Relaxed surfaces of UCr2O9 (P-1)

Miller indices refer to the conventional cell with roughly a = 6.8 Å, b = 6.9 Å, c = 8.2 Å, alpha = 89.5°, beta = 80.0°, gamma = 76.5°. A slab's termination, or an adsorbate's site, needn't be the most stable one. Unless it was free, the lattice is the bulk crystal's, which may come from another functional.

A (001) slab (8 Cr, 36 O and 4 U atoms), relaxed in r2SCAN+rVV10 with the first 24 atoms held:
48
Lattice="6.8826 0 0 1.5975 6.7618 0 0 0 31.9662" pbc="T T F"
O 7.702 4.065 12.283
O 3.588 4.753 12.714
O 8.318 6.757 12.982
Cr 5.631 1.193 13.21
U 2.321 4.808 13.939
O 4.229 0.459 13.987
O 6.199 2.319 14.129
O 2.346 2.422 14.143
Cr 2.904 1.103 14.888
O 3.374 6.715 14.968
O 7.965 4.864 15.188
O 3.96 4.135 15.6
O 3.432 1.474 16.366
O 6.31 0.745 16.779
O 5.615 5.655 16.998
Cr 4.488 4.506 17.079
O 5.046 3.187 17.823
O 1.193 3.29 17.837
U 5.071 0.801 18.027
O 3.163 5.15 17.979
Cr 1.761 4.416 18.757
O 7.554 5.613 18.984
O 3.804 0.856 19.252
O 6.573 1.544 19.683
O 2.441 4.764 7.596
O 5.027 0.923 8.919
Cr 3.015 4.865 9.04
O 4.163 6.041 9.096
O 3.501 3.371 9.531
O 6.595 3.612 9.951
U 3.732 1.075 10.096
O 1.729 5.401 10.1
Cr 7.21 4.719 10.867
O 6.134 5.937 11.121
O 2.385 1.243 11.22
O 5.127 1.848 11.794
O 2.265 3.761 20.172
O 5.007 4.365 20.746
O 2.856 6.434 20.846
Cr 7.064 0.89 21.099
O 5.662 0.208 21.866
U 3.66 4.534 21.87
O 0.797 1.997 22.015
O 3.891 2.238 22.435
Cr 4.377 0.744 22.926
O 4.826 6.329 22.87
O 2.365 4.685 23.047
O 4.951 0.845 24.371

A (010) slab (8 Cr, 36 O and 4 U atoms), relaxed in r2SCAN+rVV10 with the first 20 atoms held:
48
Lattice="6.8826 0 0 -1.4486 7.8957 0 0 0 28.0358" pbc="T T F"
O 4.527 2.526 11.601
O 5.159 7.643 11.989
U 3.92 6.397 12.09
O 2.653 5.175 12.19
Cr 3.202 1.65 12.277
Cr 5.928 3.33 12.306
O 3.73 0.186 12.702
O 5.422 4.769 12.893
O -0.386 2.452 13.465
O 2.643 2.442 13.568
O 3.896 6.688 14.467
O 0.042 6.678 14.57
O 1.117 4.361 15.142
O 4.257 1.048 15.333
Cr 0.611 5.8 15.73
O 3.886 3.955 15.846
Cr 3.337 7.48 15.759
U 2.619 2.733 15.946
O 1.38 1.487 16.047
O 2.012 6.604 16.435
O 2.289 6.573 7.711
O 5.287 6.319 7.788
O -0.361 4.089 8.404
O 2.633 0.926 8.502
Cr -0.954 5.527 8.966
Cr 1.738 7.328 8.958
O -0.157 1.3 9.222
U 1.115 2.517 9.273
O 2.388 3.734 9.252
O 0.383 6.437 9.611
O 2.854 7.385 10.145
O 4.864 5.341 10.196
O 0.158 3.514 11.122
O 2.052 1.499 11.153
O -0.502 5.616 16.914
O 4.487 7.631 16.882
O 1.675 3.789 17.84
O 3.685 1.745 17.89
O 6.156 2.693 18.424
O 4.151 5.396 18.784
U 5.424 6.613 18.763
O -0.187 7.83 18.814
Cr 4.801 1.802 19.078
Cr 0.61 3.603 19.07
O 5.355 0.308 19.534
O 0.017 5.041 19.632
O 1.252 2.811 20.247
O 4.25 2.557 20.325

A (1-10) slab (12 Cr, 54 O and 6 U atoms), relaxed in r2SCAN+rVV10 with the first 28 atoms held:
72
Lattice="8.0275 0 0 -1.2875 10.7693 0 0 0 28.7168" pbc="T T F"
O 3.477 3.869 12.017
O 5.921 9.307 11.958
O 5.702 1.856 12.452
O 1.97 7.187 12.511
O 0.308 9.335 13.047
Cr 6.801 9.801 13.218
O 3.234 9.781 13.347
O -0.023 0.631 13.4
O -0.154 3.582 13.388
Cr 3.493 3.765 13.648
O 2.955 2.136 14.055
O 5 3.948 14.255
O 2.527 4.804 14.3
U 2.261 8.701 14.345
U 6.872 2.522 14.372
O 6.606 6.419 14.417
O 4.133 7.275 14.462
O 6.178 9.087 14.661
Cr 5.64 7.458 15.069
O 1.259 7.641 15.329
O 1.128 10.592 15.317
O 5.899 1.442 15.37
Cr 2.332 1.422 15.499
O 0.797 1.888 15.669
O 7.163 4.036 16.205
O 3.431 9.367 16.264
O 5.656 7.354 16.7
O 3.212 1.916 16.759
O 6.123 3.652 7.686
O 1.764 9.394 7.978
O 0.496 3.83 8.714
Cr 6.928 4.207 8.898
O 6.648 5.817 9.077
O 3.32 4.478 9.197
O 3.991 8.624 9.235
O 6.892 8.709 9.264
Cr 2.34 8.917 9.353
O 1.566 7.352 9.818
U 2.326 3.333 10.097
O 6.495 0.733 10.201
O 4.157 1.898 10.17
U 5.774 7.706 10.181
O 6.394 3.434 10.363
O 2.03 9.975 10.472
Cr 5.671 1.908 10.812
O 1.337 2.147 10.94
O 1.172 5.048 11.14
O 4.696 6.692 11.145
Cr 1.069 6.66 11.287
O -0.478 7.06 11.56
O 1.583 4.163 17.157
Cr 0.036 4.563 17.43
O 4.437 4.531 17.572
O -0.066 6.175 17.577
O -0.231 9.076 17.777
Cr 3.462 9.315 17.905
O 7.103 1.248 18.245
O 2.739 7.789 18.353
U 3.359 3.517 18.536
O 4.976 9.325 18.547
O 2.638 10.49 18.516
U 6.807 7.89 18.62
O -0.461 3.871 18.898
Cr 6.793 2.306 19.364
O 2.24 2.514 19.453
O 5.142 2.599 19.482
O 5.813 6.745 19.519
O 2.485 5.406 19.64
Cr 2.205 7.016 19.819
O 0.609 7.393 20.003
O 7.369 1.829 20.739
O 3.01 7.571 21.03

A (110) slab (8 Cr, 36 O and 4 U atoms), relaxed in r2SCAN+rVV10 with the first 24 atoms held:
48
Lattice="8.0275 0 0 1.1965 8.4984 0 0 0 27.044" pbc="T T F"
U 8.159 8.286 11.228
O 2.592 4.986 11.52
O 4.243 7.959 11.606
Cr 6.973 4.721 11.695
O 6.989 6.349 11.843
O 0.888 1.067 11.896
O 3.303 2.157 11.897
O 5.466 4.109 11.861
O 5.99 0.756 12.334
Cr 2.423 0.884 12.358
O 7.939 4.042 12.716
O 1.265 7.264 13.093
O 2.507 0.659 13.951
O 3.86 3.881 14.328
Cr 1.348 7.039 14.686
O 5.809 7.167 14.71
O 8.496 5.766 15.146
O 2.883 6.856 15.148
O 4.81 1.574 15.201
O 6.333 3.814 15.183
Cr 4.826 3.202 15.349
O 8.753 8.463 15.438
O 1.179 2.937 15.524
U 4.836 8.136 15.816
O 7.884 3.157 7.718
O 3.842 8.452 8.967
Cr 8.126 2.985 9.246
O 4.615 3.034 9.401
O 1.716 3.046 9.572
O 4.512 6.005 9.682
O 7.401 1.623 9.782
O 6.281 8.088 9.796
Cr 4.724 7.617 9.942
O 7.431 4.377 10.049
O 1.148 7.312 10.168
U 3.617 3.997 10.487
U 8.182 3.926 16.557
O 2.623 0.612 16.876
O 4.368 3.546 16.995
Cr 7.075 0.306 17.102
O 6.715 8.333 17.248
O 4.398 6.3 17.262
O 7.287 1.918 17.362
O 2.056 4.878 17.472
O 7.184 4.889 17.643
Cr 3.673 4.938 17.798
O 1.126 7.97 18.077
O 3.915 4.766 19.326

A (110) slab (12 Cr, 54 O and 6 U atoms), relaxed in r2SCAN+rVV10 with the first 28 atoms held:
72
Lattice="8.0275 0 0 1.1965 8.4984 0 0 0 32.4267" pbc="T T F"
O 7.939 4.042 12.716
O 1.265 7.264 13.093
O 2.507 0.659 13.951
O 3.86 3.881 14.328
Cr 1.348 7.039 14.686
O 5.809 7.167 14.71
O 8.496 5.766 15.146
O 2.883 6.856 15.148
O 4.81 1.574 15.201
O 6.333 3.814 15.183
Cr 4.826 3.202 15.349
O 8.753 8.463 15.438
O 1.179 2.937 15.524
U 4.836 8.136 15.816
U 8.205 3.893 16.611
O 2.638 0.593 16.902
O 4.288 3.566 16.988
Cr 7.019 0.328 17.077
O 7.035 1.956 17.225
O 6.708 8.215 17.244
O 2.13 5.173 17.279
O 4.545 6.263 17.28
O 7.232 4.862 17.717
Cr 3.665 4.99 17.74
O 1.154 8.147 18.099
O 1.31 2.871 18.475
O 3.749 4.765 19.334
O 5.102 7.987 19.711
O 7.915 3.231 7.722
O 3.875 8.474 8.958
Cr 8.125 3.023 9.25
O 4.61 3.065 9.493
O 1.7 3.126 9.62
O 7.446 1.614 9.725
O 4.481 6.013 9.68
O 6.316 8.036 9.754
Cr 4.746 7.618 9.926
O 7.35 4.364 10.07
O 1.205 7.289 10.135
U 3.609 4.036 10.571
U 8.203 8.289 11.158
O 2.585 5.009 11.621
O 4.285 7.964 11.592
Cr 6.962 4.749 11.723
O 0.921 1.063 11.886
O 3.323 2.164 11.927
O 7.039 6.376 11.857
O 5.422 4.227 11.969
O 6.01 0.795 12.21
Cr 2.445 0.876 12.36
Cr 1.372 2.654 20.067
O 5.835 2.735 20.216
O 0.494 1.366 20.499
O 2.896 2.467 20.541
O 7.619 7.801 20.458
O 6.002 5.653 20.57
Cr 6.079 7.279 20.704
O 0.729 4.064 20.834
O 2.429 7.019 20.806
U 4.838 3.74 21.268
U 1.405 7.993 21.856
O 3.808 4.74 22.292
O 5.691 7.665 22.356
Cr 8.295 4.411 22.5
O 4.399 1.916 22.702
O 6.725 3.992 22.673
O 8.56 6.016 22.747
O 2.117 0.404 22.807
O 7.235 0.465 22.933
Cr 3.72 0.507 23.177
O 1.138 3.554 23.468
O 3.929 0.3 24.705
